Relaxed structures: P42/mnm V8N(100) on P4/mmm TiAl(110)

2 cells of V8N(100) on 3 of TiAl(110), with [001] along [1-1-1]; the film is strained by −1.3% and −4.4% in the plane and +3.3% along its normal. The learned potential PET-MAD placed the film on the substrate, for up to three pairs of terminations. DFT then relaxed up to 6 Å on each side of the interface, with the rest of the substrate held and the rest of the film rigid, and the same atoms of each slab alone.

The interface (18 Al, 6 N, 18 Ti and 48 V atoms), relaxed in r2SCAN+rVV10:
90
Lattice="3.9686 4.0613 0 -7.9371 4.0613 0 0 0 38.4" pbc="T T F"
Al -0.003 2.028 7.421
Ti -5.957 4.061 7.42
Ti -1.988 4.061 7.42
Ti 1.981 4.061 7.42
Al -3.971 6.089 7.421
Al -0.003 6.089 7.421
Al -1.984 2.029 9.353
Ti -3.968 4.059 9.389
Ti 0.001 4.059 9.389
Al -5.953 6.09 9.353
Al -1.985 6.09 9.353
Ti -3.968 8.121 9.389
Al -0.001 2.03 11.353
Ti -5.953 4.061 11.357
Ti -1.985 4.061 11.357
Ti 1.984 4.061 11.357
Al -3.97 6.091 11.353
Al -0.001 6.091 11.353
Al -1.984 2.024 13.33
Ti -3.959 4.058 13.307
Ti -0.001 4.056 13.301
Al -5.952 6.081 13.322
Al -1.976 6.091 13.333
Ti -3.967 8.118 13.3
Al -3.944 2.018 15.332
Al -0.004 2.013 15.312
Ti 1.971 4.046 15.252
Ti -5.94 4.051 15.273
Ti -1.956 4.055 15.282
Al -3.961 6.081 15.302
Al -1.984 6.124 17.212
Al -1.984 1.981 17.334
Ti 3.932 4.036 17.294
Al -5.927 6.068 17.253
Ti -3.879 4.04 17.36
Ti 0.007 4.026 17.398
V -6.127 4.194 19.202
V -4.124 6.224 19.282
V -1.439 3.371 19.625
V 0.552 5.446 19.63
V -0.914 0.829 19.734
V 1.12 2.819 19.688
V -1.778 5.788 19.728
V -3.843 3.851 19.867
N 0.856 1.061 20.58
N 2.849 3.119 20.609
V -5.428 5.488 21.687
V -3.426 7.515 21.692
V -4.88 2.871 21.801
V -2.889 4.914 21.799
V -2.425 2.39 21.857
V -0.457 4.429 21.859
V -0.067 2.024 22.027
V 1.906 4.048 22.038
V -4.061 4.051 23.793
V -2.075 6.082 23.793
V -6.428 4.453 23.999
V -4.442 6.48 24.005
V -0.888 0.84 24.109
V 1.098 2.866 24.108
V -1.427 3.42 24.145
V 0.558 5.45 24.147
N -3.113 3.097 25.154
N -1.128 5.128 25.154
V -4.799 2.765 26.177
V -2.815 4.795 26.177
V -5.332 5.359 26.185
V -3.347 7.39 26.185
V 0.188 1.763 26.292
V 2.172 3.794 26.292
V -2.172 2.148 26.519
V -0.188 4.179 26.519
V -6.175 4.208 28.235
V -4.19 6.238 28.235
V -3.779 3.789 28.446
V -1.795 5.82 28.446
V -1.34 3.315 28.54
V 0.645 5.345 28.54
V -0.826 0.737 28.59
V 1.158 2.768 28.59
N 0.815 1.11 29.684
N 2.799 3.141 29.684
V -5.297 5.361 30.413
V -3.313 7.391 30.413
V -2.386 2.352 30.616
V -4.809 2.826 30.558
V -0.402 4.382 30.616
V -2.825 4.856 30.558
V -0.118 2.047 31.036
V 1.866 4.077 31.036

The strained slab of P42/mnm V8N(100) alone (6 N and 48 V atoms), relaxed in r2SCAN+rVV10:
54
Lattice="3.9686 4.0613 0 -7.9371 4.0613 0 0 0 25.6" pbc="T T F"
V -6.101 4.16 6.905
V -4.117 6.19 6.905
V -3.78 3.815 7.335
V -1.796 5.846 7.335
V -1.427 3.365 7.353
V 0.557 5.396 7.353
V -0.971 0.862 7.533
V 1.013 2.892 7.533
N 0.89 1.025 8.234
N 2.874 3.055 8.234
V -5.374 5.424 9.323
V -3.39 7.455 9.323
V -4.863 2.867 9.419
V -2.879 4.897 9.419
V -2.446 2.406 9.53
V -0.462 4.437 9.53
V -0.046 1.975 9.703
V 1.938 4.005 9.703
V -4.053 4.036 11.437
V -2.068 6.067 11.437
V -6.414 4.425 11.646
V -4.429 6.455 11.646
V -0.876 0.822 11.755
V 1.109 2.853 11.755
V -1.421 3.412 11.798
V 0.563 5.443 11.798
N -3.107 3.085 12.803
N -1.123 5.116 12.803
V -4.794 2.753 13.825
V -2.809 4.783 13.825
V -5.326 5.347 13.834
V -3.342 7.378 13.834
V 0.193 1.751 13.94
V 2.178 3.782 13.94
V -2.167 2.136 14.167
V -0.183 4.167 14.167
V -6.169 4.196 15.883
V -4.185 6.226 15.883
V -3.774 3.777 16.095
V -1.79 5.808 16.095
V -0.821 0.725 16.238
V 1.163 2.756 16.238
V -1.334 3.303 16.189
V 0.65 5.333 16.189
N 0.82 1.098 17.333
N 2.804 3.129 17.333
V -5.292 5.349 18.062
V -3.308 7.379 18.062
V -4.804 2.814 18.206
V -2.82 4.844 18.206
V -2.381 2.34 18.265
V -0.397 4.37 18.265
V -0.113 2.035 18.685
V 1.871 4.065 18.685

The interface (18 Al, 6 N, 18 Ti and 48 V atoms), relaxed in r2SCAN+rVV10:
90
Lattice="3.9686 4.0613 0 -7.9371 4.0613 0 0 0 38.4" pbc="T T F"
Al -0.003 2.028 7.225
Ti -5.957 4.061 7.224
Ti -1.988 4.061 7.224
Ti 1.981 4.061 7.224
Al -3.971 6.089 7.225
Al -0.003 6.089 7.225
Al -1.984 2.029 9.157
Ti -3.968 4.059 9.193
Ti 0.001 4.059 9.193
Al -5.953 6.09 9.157
Al -1.985 6.09 9.157
Ti -3.968 8.121 9.193
Al -0.001 2.03 11.158
Ti -5.953 4.061 11.162
Ti -1.985 4.061 11.162
Ti 1.984 4.061 11.162
Al -3.97 6.091 11.158
Al -0.001 6.091 11.158
Ti -0.009 0.023 13.115
Al -1.984 2.014 13.134
Al 1.977 2.053 13.127
Ti 0.001 4.038 13.111
Ti -3.967 4.06 13.118
Al -1.984 6.082 13.128
Ti -5.988 4.097 15.017
Ti -1.952 3.991 15.06
Ti 1.978 4.077 15.134
Al 0.017 6.02 15.092
Al -3.997 6.148 15.058
Al 0.006 2.05 15.193
Ti -4.013 4.07 16.816
Al -2.007 6.069 16.855
Ti 0.051 0.077 17.187
Al -2.026 1.955 17.248
Al 2.024 2.099 17.185
Ti 0.011 3.936 17.428
V -5.593 3.963 18.679
V -2.507 4.116 18.723
V -0.325 6.016 18.796
V -3.771 6.161 18.763
V 0.908 1.754 19.861
V 2.787 3.798 19.909
V -1.499 2.239 20.138
V 0.442 4.251 20.391
V -3.813 2.819 20.785
V -1.854 4.873 20.791
V -4.453 5.279 20.834
V -2.478 7.313 20.838
N -6.314 5.099 21.527
N -4.335 7.134 21.542
V 1.932 2.727 22.543
V -0.041 0.689 22.554
V -0.536 3.209 22.591
V 1.48 5.255 22.593
V -2.922 3.717 22.845
V -0.922 5.727 22.834
V -5.347 4.16 23.011
V -3.363 6.194 23.024
V -1.353 2.082 24.685
V 0.631 4.113 24.685
V 1.008 1.699 24.927
V 2.992 3.73 24.927
V -3.972 2.692 25.047
V -1.988 4.722 25.047
V -4.506 5.288 25.041
V -2.522 7.318 25.041
N -2.288 3.023 26.07
N -0.303 5.054 26.07
V -0.041 0.742 27.093
V 1.944 2.772 27.093
V -0.594 3.344 27.07
V 1.391 5.375 27.07
V -5.56 4.337 27.226
V -3.576 6.368 27.226
V -3.207 3.956 27.467
V -1.223 5.986 27.467
V 0.816 1.882 29.127
V 2.801 3.913 29.127
V -1.588 2.295 29.274
V 0.396 4.326 29.274
V -4.021 2.778 29.506
V -6.587 3.396 29.508
V -2.036 4.808 29.506
V -4.603 5.426 29.508
N -6.15 4.96 30.651
N -4.166 6.991 30.651
V -0.1 0.773 31.201
V 1.884 2.804 31.201
V -0.63 3.296 31.234
V 1.354 5.327 31.234

The strained slab of P42/mnm V8N(100) alone (6 N and 48 V atoms), relaxed in r2SCAN+rVV10:
54
Lattice="3.9686 4.0613 0 -7.9371 4.0613 0 0 0 25.92" pbc="T T F"
V -5.288 4.522 6.62
V -3.301 6.55 6.617
V -3.254 3.906 6.663
V -1.272 5.94 6.66
V 0.755 1.802 8.158
V 2.739 3.832 8.157
V -1.625 2.259 8.442
V 0.359 4.29 8.439
V -4.023 2.75 8.666
V -2.038 4.781 8.666
V -4.501 5.28 8.772
V -2.517 7.311 8.773
N -6.299 5.067 9.632
N -4.315 7.098 9.632
V -0.072 0.685 10.617
V 1.913 2.716 10.617
V -0.542 3.231 10.643
V 1.442 5.261 10.643
V -2.95 3.689 10.815
V -0.965 5.719 10.815
V -5.364 4.113 11.038
V -3.38 6.144 11.038
V -1.368 2.074 12.716
V 0.616 4.104 12.716
V 0.992 1.691 12.959
V 2.977 3.722 12.959
V -3.987 2.683 13.079
V -2.003 4.714 13.079
V -4.521 5.279 13.072
V -2.537 7.31 13.072
N -2.303 3.015 14.101
N -0.319 5.045 14.101
V -0.056 0.733 15.125
V 1.928 2.764 15.125
V -0.609 3.336 15.101
V 1.375 5.366 15.101
V -5.575 4.329 15.257
V -3.591 6.359 15.257
V -3.222 3.947 15.498
V -1.238 5.978 15.498
V 0.801 1.873 17.158
V 2.785 3.904 17.158
V -1.603 2.287 17.305
V 0.381 4.317 17.305
V -4.036 2.769 17.538
V -6.602 3.387 17.539
V -2.052 4.8 17.538
V -4.618 5.418 17.539
N -6.165 4.952 18.682
N -4.181 6.982 18.682
V -0.115 0.765 19.232
V 1.869 2.795 19.232
V -0.645 3.288 19.265
V 1.339 5.319 19.265

The interface (18 Al, 6 N, 18 Ti and 48 V atoms), relaxed in r2SCAN+rVV10:
90
Lattice="3.9686 4.0613 0 -7.9371 4.0613 0 0 0 38.4" pbc="T T F"
Al -0.003 2.028 7.111
Ti -5.957 4.061 7.109
Ti -1.988 4.061 7.109
Ti 1.981 4.061 7.109
Al -3.971 6.089 7.111
Al -0.003 6.089 7.111
Al -1.984 2.029 9.043
Al -5.953 6.09 9.043
Al -1.985 6.09 9.043
Ti -3.968 4.059 9.079
Ti 0.001 4.059 9.079
Ti -3.968 8.121 9.079
Al -0.001 2.03 11.043
Ti -5.953 4.061 11.047
Ti -1.985 4.061 11.047
Ti 1.984 4.061 11.047
Al -3.97 6.091 11.043
Al -0.001 6.091 11.043
Al -1.979 2.03 13.014
Ti -3.969 4.08 12.996
Ti 0.004 4.071 13.011
Al -5.955 6.074 13.024
Al -1.985 6.113 13.024
Ti -3.967 8.098 13.004
Ti -1.993 4.103 14.943
Al 0.003 1.987 14.979
Al -3.958 2.092 14.972
Ti 2.012 4.007 14.951
Ti -5.956 4.066 15.036
Al -3.959 6.087 15.072
Al -1.955 2.052 16.85
Ti 0.006 4.093 16.794
Al 1.871 1.962 17.012
Al -1.882 6.163 17.029
Ti -3.886 4.104 17.131
Ti -3.984 7.969 17.267
V -0.295 2.007 18.841
V 1.63 4.035 18.772
V -1.517 4.19 18.758
V -3.59 2.209 18.858
N 3.622 4.096 19.33
N 1.463 2.24 19.552
V -2.427 6.316 19.785
V -4.27 4.148 20.348
V -6.786 4.663 20.556
V -4.88 6.681 20.554
V -1.431 1.018 20.898
V -2.006 3.473 20.869
V -0.127 5.539 20.889
V 0.456 3.137 21.027
V -5.37 3.107 22.494
V -3.281 5.224 22.476
V -5.713 5.543 22.825
V -3.768 7.586 22.828
V -0.23 1.909 22.969
V 1.759 3.965 22.972
V -2.727 2.502 23.055
V -0.711 4.502 23.134
N -2.487 4.262 23.957
N -0.5 6.303 23.968
V -4.136 3.914 24.997
V -6.653 4.478 25.005
V -2.152 5.945 24.997
V -4.669 6.509 25.005
V -1.141 0.891 25.122
V 0.843 2.922 25.122
V -1.517 3.31 25.363
V 0.467 5.34 25.363
V -5.507 5.351 27.047
V -3.522 7.382 27.047
V -5.088 2.9 27.257
V -3.104 4.93 27.257
V -0.172 1.891 27.415
V -2.652 2.425 27.428
V 1.813 3.921 27.415
V -0.668 4.456 27.428
N 1.481 2.257 28.447
N 3.465 4.288 28.447
V -4.162 4 29.372
V -6.64 4.498 29.363
V -2.178 6.031 29.372
V -4.656 6.529 29.363
V -1.725 3.492 29.576
V 0.259 5.523 29.576
V -1.338 1.05 29.933
V 0.646 3.08 29.933
V -5.2 3.028 31.35
V -3.216 5.059 31.35
V -5.57 5.483 31.406
V -3.586 7.514 31.406

The strained slab of P42/mnm V8N(100) alone (6 N and 48 V atoms), relaxed in r2SCAN+rVV10:
54
Lattice="3.9686 4.0613 0 -7.9371 4.0613 0 0 0 25.6" pbc="T T F"
V -0.18 2.117 6.513
V -2.685 2.57 6.517
V 1.804 4.148 6.513
V -0.701 4.6 6.517
N -0.282 0.216 7.073
N 1.702 2.246 7.073
V -4.123 4.151 8.196
V -6.652 4.725 8.207
V -2.139 6.182 8.196
V -4.668 6.755 8.207
V -1.666 3.631 8.473
V 0.318 5.661 8.473
V -1.252 1.204 8.607
V 0.733 3.235 8.607
V -5.247 3.244 10.26
V -3.263 5.275 10.26
V -5.619 5.666 10.512
V -3.634 7.697 10.512
V -0.085 2.067 10.655
V -2.625 2.624 10.707
V 1.899 4.098 10.655
V -0.641 4.655 10.707
N -4.332 2.32 11.672
N -2.347 4.35 11.672
V -4.024 4.014 12.686
V -6.541 4.578 12.694
V -2.04 6.045 12.686
V -4.557 6.609 12.694
V -1.029 0.991 12.811
V 0.955 3.022 12.811
V -1.405 3.41 13.053
V 0.579 5.441 13.053
V -5.395 5.451 14.736
V -3.41 7.482 14.736
V -4.976 3 14.946
V -2.992 5.03 14.946
V -0.06 1.991 15.104
V -2.54 2.525 15.117
V 1.925 4.021 15.104
V -0.556 4.556 15.117
N -0.391 0.327 16.136
N 1.593 2.357 16.136
V -4.05 4.1 17.061
V -6.528 4.598 17.052
V -2.066 6.131 17.061
V -4.544 6.629 17.052
V -1.613 3.592 17.265
V 0.371 5.623 17.265
V -1.226 1.15 17.622
V 0.758 3.18 17.622
V -5.088 3.128 19.039
V -3.104 5.159 19.039
V -5.458 5.583 19.095
V -3.474 7.614 19.095
